Relaxed structures from a DFT study of As on Ga's site next to O on As's site in GaAs (F-43m)

They can include metastable forms, forms that only their symmetry keeps from distorting, and reference structures, such as a clean host or a free molecule. Many lattices were held, and may come from another functional. Learned potentials proposed many of the starting structures, and made any amorphous part.

A supercell with the defect (32 As, 31 Ga and 1 O atoms, charge -1), relaxed in r2SCAN:
64
Lattice="0 0 -11.3358 11.3362 0 0 0 -11.3362 0" pbc="T T T"
Ga 2.82 -8.488 -11.296
Ga 8.544 -8.467 -11.287
As 9.882 -1.511 -10.073
As 7.132 -4.279 -9.971
As 1.501 -4.225 -9.985
As 1.398 -9.927 -9.903
As 7.104 -9.917 -9.92
As 4.271 -7.097 -9.907
As 10.001 -7.076 -9.929
As 4.292 -1.395 -9.902
Ga 11.3 -2.854 -8.579
Ga 8.527 -0.048 -8.55
Ga 5.688 -8.517 -8.487
Ga 11.3 -8.535 -8.47
Ga 2.82 -5.71 -8.515
Ga 8.544 -5.719 -8.536
Ga 5.727 -2.847 -8.532
Ga 2.822 -0.011 -8.498
As 4.241 -9.922 -7.082
As 1.397 -7.102 -7.077
As 7.104 -7.084 -7.087
As 9.925 -4.261 -7.106
As 4.232 -4.235 -7.142
As 1.376 -1.439 -7.113
As 7.118 -1.426 -7.088
As 9.917 -9.974 -7.031
Ga 5.69 -11.321 -5.682
Ga 2.823 -8.506 -5.657
Ga 5.65 -5.665 -5.724
Ga 0.024 -5.642 -5.653
Ga 2.8 -2.845 -5.685
Ga 8.527 -8.455 -5.622
Ga 8.561 -2.804 -5.641
Ga 11.305 -0.098 -5.57
As 4.29 -7.1 -4.273
As 7.025 -4.197 -4.326
As 4.204 -1.372 -4.297
As 1.376 -9.89 -4.229
As 7.119 -9.916 -4.242
As 9.882 -6.933 -4.158
As 1.382 -4.216 -4.22
As 10.019 -1.597 -4.071
Ga 2.888 -5.629 -2.919
Ga 5.638 -2.771 -2.895
Ga 8.561 -0.027 -2.864
Ga 2.799 -11.319 -2.823
Ga 5.726 -8.472 -2.823
Ga 11.301 -8.424 -2.813
Ga 8.42 -5.394 -2.721
Ga 11.167 -3.324 -2.345
O 9.167 -3.936 -1.734
As 1.382 -1.449 -1.452
As 7.026 -1.341 -1.469
As 4.232 -9.863 -1.434
As 9.925 -9.898 -1.407
As 1.5 -7.018 -1.442
As 7.132 -7.033 -1.39
As 4.273 -4.219 -1.449
As 0.065 -5.289 -0.376
Ga 8.421 -2.949 -0.276
Ga 5.651 -11.279 -0.003
Ga 5.652 -5.66 -0.008
Ga 2.889 -2.747 -0.037
Ga 0.025 -0.016 -0.026

A supercell with the defect (32 As, 31 Ga and 1 O atoms, charge -1), relaxed in PBEsol:
64
Lattice="0 0 -11.3358 11.3362 0 0 0 -11.3362 0" pbc="T T T"
Ga 5.65 -11.277 -11.334
Ga 2.789 -8.477 -11.283
Ga 8.579 -8.448 -11.254
As 9.872 -1.517 -10.08
As 7.144 -4.296 -9.964
As 1.47 -4.232 -10.018
As 1.384 -9.931 -9.887
As 7.11 -9.906 -9.925
As 4.263 -7.1 -9.904
As 10.086 -7.062 -9.943
As 4.298 -1.395 -9.897
Ga 8.58 -5.75 -8.557
Ga 11.294 -2.865 -8.587
Ga 8.515 -0.054 -8.55
Ga 5.69 -8.519 -8.485
Ga 2.789 -5.721 -8.527
Ga 5.73 -2.857 -8.53
Ga 2.825 -0.009 -8.497
Ga 11.257 -8.564 -8.44
As 4.244 -9.923 -7.081
As 1.384 -7.117 -7.073
As 7.111 -7.078 -7.098
As 9.917 -4.265 -7.106
As 4.222 -4.25 -7.15
As 1.362 -1.432 -7.124
As 7.117 -1.434 -7.079
As 9.896 -10.008 -6.995
Ga 5.69 -11.326 -5.678
Ga 2.824 -8.507 -5.659
Ga 5.65 -5.67 -5.727
Ga 0.017 -5.648 -5.657
Ga 2.8 -2.827 -5.711
Ga 8.515 -8.454 -5.614
Ga 8.562 -2.812 -5.632
Ga 11.29 -0.12 -5.548
As 4.298 -7.107 -4.273
As 7.018 -4.2 -4.317
As 4.197 -1.371 -4.297
As 1.362 -9.88 -4.236
As 7.117 -9.925 -4.234
As 9.872 -6.925 -4.15
As 1.406 -4.221 -4.243
As 10.02 -1.627 -4.041
Ga 2.89 -5.64 -2.919
Ga 5.623 -2.778 -2.89
Ga 8.562 -0.036 -2.856
Ga 2.8 -11.294 -2.841
Ga 5.729 -8.475 -2.811
Ga 11.294 -8.417 -2.803
Ga 8.419 -5.391 -2.705
Ga 11.298 -3.298 -2.37
O 9.178 -3.947 -1.721
As 7.018 -1.35 -1.468
As 4.222 -9.855 -1.418
As 9.917 -9.898 -1.403
As 1.47 -6.986 -1.437
As 7.143 -7.04 -1.372
As 4.264 -4.226 -1.443
As 1.406 -1.426 -1.447
As 0.023 -5.187 -0.481
Ga 8.419 -2.963 -0.278
Ga 5.652 -5.665 -0.003
Ga 2.889 -2.749 -0.028
Ga 0.017 -0.011 -0.02

A supercell with the defect (32 As, 31 Ga and 1 O atoms, charge -1), relaxed in RPBE:
64
Lattice="0 0 -11.3358 11.3362 0 0 0 -11.3362 0" pbc="T T T"
Ga 2.774 -8.471 -11.273
Ga 8.598 -8.438 -11.24
As 9.871 -1.519 -10.081
As 10.129 -7.054 -9.95
As 7.15 -4.302 -9.958
As 1.459 -4.241 -10.03
As 1.378 -9.934 -9.878
As 7.116 -9.903 -9.925
As 4.266 -7.102 -9.902
As 4.306 -1.396 -9.895
Ga 8.598 -5.764 -8.566
Ga 11.293 -2.871 -8.592
Ga 8.514 -0.061 -8.553
Ga 5.692 -8.524 -8.48
Ga 2.774 -5.731 -8.534
Ga 5.734 -2.866 -8.527
Ga 2.826 -0.013 -8.498
Ga 11.241 -8.579 -8.425
As 4.21 -4.254 -7.16
As 4.243 -9.926 -7.079
As 1.378 -7.126 -7.07
As 7.117 -7.079 -7.102
As 9.915 -4.266 -7.107
As 1.356 -1.431 -7.128
As 7.117 -1.438 -7.076
As 9.882 -10.023 -6.982
Ga 5.691 -11.327 -5.677
Ga 2.826 -8.507 -5.655
Ga 5.645 -5.669 -5.74
Ga 0.016 -5.648 -5.659
Ga 2.8 -2.824 -5.718
Ga 8.514 -8.451 -5.607
Ga 8.568 -2.812 -5.628
Ga 11.29 -0.127 -5.541
As 4.306 -7.109 -4.272
As 7.012 -4.202 -4.325
As 4.194 -1.369 -4.299
As 1.356 -9.876 -4.237
As 7.117 -9.928 -4.23
As 1.412 -4.22 -4.249
As 9.871 -6.923 -4.149
As 10.03 -1.636 -4.032
Ga 2.892 -5.643 -2.92
Ga 5.623 -2.777 -2.892
Ga 8.568 -0.04 -2.856
Ga 2.8 -11.286 -2.845
Ga 5.734 -8.476 -2.802
Ga 11.293 -8.412 -2.797
Ga 8.411 -5.401 -2.714
Ga 11.32 -3.29 -2.378
O 9.172 -3.933 -1.735
As 7.012 -1.343 -1.466
As 9.915 -9.897 -1.402
As 4.21 -9.844 -1.415
As 1.459 -6.974 -1.427
As 7.15 -7.045 -1.365
As 4.266 -4.226 -1.442
As 1.412 -1.419 -1.448
As 0.003 -5.167 -0.501
Ga 8.411 -2.954 -0.267
Ga 5.645 -11.265 0.001
Ga 5.652 -5.665 -0.003
Ga 2.892 -2.748 -0.025
Ga 0.016 -0.009 -0.02
